Relaxed surfaces of Zr3Pt4Sb4 (I-42m)

Miller indices refer to the conventional cell with roughly a = 6.4 Å, c = 12.6 Å. A slab's termination, or an adsorbate's site, needn't be the most stable one. Unless it was free, the lattice is the bulk crystal's, which may come from another functional.

A (102) slab (16 Pt, 16 Sb and 12 Zr atoms), relaxed in RPBE:
44
Lattice="6.4589 0 0 0 18.1083 0 0 0 22.0743" pbc="T T F"
Sb 6.419 6.507 7.31
Sb 6.362 2.108 7.495
Sb 6.29 15.913 7.493
Zr 3.181 2.12 7.735
Zr 3.267 6.545 7.662
Pt 1.714 4.349 7.776
Pt 1.56 8.7 7.809
Sb 0.296 11.15 7.772
Pt 1.452 13.677 7.765
Zr 3.132 15.841 7.784
Pt 1.597 18.032 8.008
Sb 3.28 13.255 9.73
Zr 6.442 4.342 9.841
Pt 4.931 6.617 9.759
Pt 4.722 2.23 9.905
Zr 0.023 8.858 9.89
Sb 3.294 8.884 9.908
Zr 0.014 13.458 9.902
Pt 4.746 15.589 9.897
Pt 5.005 11.13 10.017
Sb 3.335 17.978 10.004
Sb 3.221 4.499 10.062
Sb 6.451 1.93 12.012
Sb 0.106 6.559 12.07
Pt 1.775 13.407 12.057
Zr 3.212 2.086 12.234
Pt 1.492 4.199 12.169
Pt 1.517 8.947 12.178
Zr 3.244 11.078 12.172
Sb 0.064 15.653 12.166
Zr 3.252 15.678 12.184
Sb 0.05 11.282 12.344
Pt 1.701 17.92 12.315
Pt 4.827 6.505 14.067
Pt 4.944 2.079 14.299
Zr 6.41 4.309 14.339
Zr 6.361 8.696 14.29
Pt 4.681 10.86 14.309
Sb 3.526 13.386 14.302
Pt 4.789 15.836 14.265
Zr 0.037 17.992 14.412
Sb 3.133 4.321 14.579
Sb 3.06 8.623 14.581
Sb 3.19 18.029 14.764

A (102) slab with CO added as an adsorbate (1 C, 1 O, 16 Pt, 16 Sb and 12 Zr atoms), relaxed in RPBE with the first 22 atoms held:
46
Lattice="6.4589 0 0 0 18.1083 0 0 0 22.0743" pbc="T T F"
Sb 6.419 6.507 6.06
Sb 6.362 2.108 6.245
Sb 6.29 15.913 6.243
Zr 3.267 6.545 6.412
Zr 3.181 2.12 6.485
Pt 1.714 4.349 6.526
Sb 0.296 11.15 6.522
Pt 1.452 13.677 6.515
Zr 3.132 15.841 6.534
Pt 1.56 8.7 6.559
Pt 1.597 18.032 6.758
Pt 4.931 6.617 8.509
Sb 3.28 13.255 8.48
Zr 6.442 4.342 8.591
Zr 0.023 8.858 8.64
Pt 4.746 15.589 8.647
Pt 4.722 2.23 8.655
Sb 3.294 8.884 8.658
Zr 0.014 13.458 8.652
Sb 3.221 4.499 8.812
Pt 5.005 11.13 8.767
Sb 3.335 17.978 8.754
Sb 6.455 1.93 10.766
Sb 0.103 6.563 10.821
Pt 1.78 13.413 10.804
Pt 1.487 4.206 10.92
Pt 1.528 8.947 10.922
Zr 3.243 11.081 10.915
Sb 0.068 15.65 10.914
Zr 3.259 15.681 10.933
Zr 3.215 2.08 10.982
Sb 0.057 11.29 11.089
Pt 1.705 17.916 11.059
Pt 4.777 6.505 12.882
Pt 4.682 10.906 13.05
Pt 4.794 15.838 13.016
Pt 4.971 2.058 13.056
Zr 6.419 8.727 13.117
Sb 3.522 13.396 13.057
Zr 0.015 4.269 13.183
Zr 0.054 17.981 13.163
Sb 3.165 4.275 13.273
Sb 3.073 8.694 13.317
Sb 3.194 18.028 13.511
C 6.268 6.765 14.266
O 0.163 5.778 14.925

A (102) slab with CO added as an adsorbate (1 C, 1 O, 16 Pt, 16 Sb and 12 Zr atoms), relaxed in RPBE with the first 22 atoms held:
46
Lattice="6.4589 0 0 0 18.1083 0 0 0 22.0743" pbc="T T F"
Sb 6.419 6.507 6.06
Sb 6.362 2.108 6.245
Sb 6.29 15.913 6.243
Zr 3.267 6.545 6.412
Zr 3.181 2.12 6.485
Pt 1.714 4.349 6.526
Sb 0.296 11.15 6.522
Pt 1.452 13.677 6.515
Zr 3.132 15.841 6.534
Pt 1.56 8.7 6.559
Pt 1.597 18.032 6.758
Pt 4.931 6.617 8.509
Sb 3.28 13.255 8.48
Zr 6.442 4.342 8.591
Zr 0.023 8.858 8.64
Pt 4.746 15.589 8.647
Pt 4.722 2.23 8.655
Sb 3.294 8.884 8.658
Zr 0.014 13.458 8.652
Sb 3.221 4.499 8.812
Pt 5.005 11.13 8.767
Sb 3.335 17.978 8.754
Sb 6.455 1.931 10.761
Sb 0.129 6.572 10.809
Pt 1.775 13.388 10.804
Pt 1.495 4.202 10.916
Pt 1.539 8.968 10.909
Sb 0.062 15.645 10.916
Zr 3.251 15.666 10.929
Zr 3.216 2.087 10.985
Zr 3.286 11.081 10.966
Sb 0.031 11.273 11.087
Pt 1.704 17.916 11.063
Pt 4.87 6.545 12.815
Pt 4.945 2.096 13.044
Pt 4.784 15.846 13.01
Zr 6.422 4.326 13.085
Zr 6.433 8.725 13.052
Sb 3.465 13.395 13.07
Sb 3.12 8.701 13.245
Zr 0.034 17.996 13.153
Sb 3.153 4.355 13.313
Pt 4.872 10.934 13.303
Sb 3.185 18.036 13.508
C 5.64 11.319 15.025
O 6.025 11.613 16.082

A (102) slab with CO added as an adsorbate (1 C, 1 O, 16 Pt, 16 Sb and 12 Zr atoms), relaxed in RPBE with the first 22 atoms held:
46
Lattice="6.4589 0 0 0 18.1083 0 0 0 22.0743" pbc="T T F"
Sb 6.419 6.507 6.06
Sb 6.362 2.108 6.245
Sb 6.29 15.913 6.243
Zr 3.267 6.545 6.412
Zr 3.181 2.12 6.485
Pt 1.714 4.349 6.526
Sb 0.296 11.15 6.522
Pt 1.452 13.677 6.515
Zr 3.132 15.841 6.534
Pt 1.56 8.7 6.559
Pt 1.597 18.032 6.758
Pt 4.931 6.617 8.509
Sb 3.28 13.255 8.48
Zr 6.442 4.342 8.591
Zr 0.023 8.858 8.64
Pt 4.746 15.589 8.647
Pt 4.722 2.23 8.655
Sb 3.294 8.884 8.658
Zr 0.014 13.458 8.652
Sb 3.221 4.499 8.812
Pt 5.005 11.13 8.767
Sb 3.335 17.978 8.754
Sb 6.457 1.921 10.757
Sb 0.104 6.557 10.822
Pt 1.772 13.421 10.8
Pt 1.49 4.194 10.918
Pt 1.51 8.951 10.927
Zr 3.241 11.085 10.919
Sb 0.034 15.659 10.914
Zr 3.213 2.084 10.975
Zr 3.292 15.669 10.972
Pt 1.707 17.904 11.043
Sb 0.042 11.291 11.095
Pt 4.818 6.498 12.812
Pt 4.942 2.058 13.04
Zr 6.35 8.694 13.035
Zr 6.402 4.297 13.084
Pt 4.662 10.854 13.057
Sb 3.42 13.373 13.079
Pt 4.955 15.755 13.25
Zr 0.062 17.979 13.151
Sb 3.136 4.303 13.327
Sb 3.049 8.617 13.331
Sb 3.197 17.954 13.426
C 5.854 15.246 14.875
O 6.334 14.848 15.855
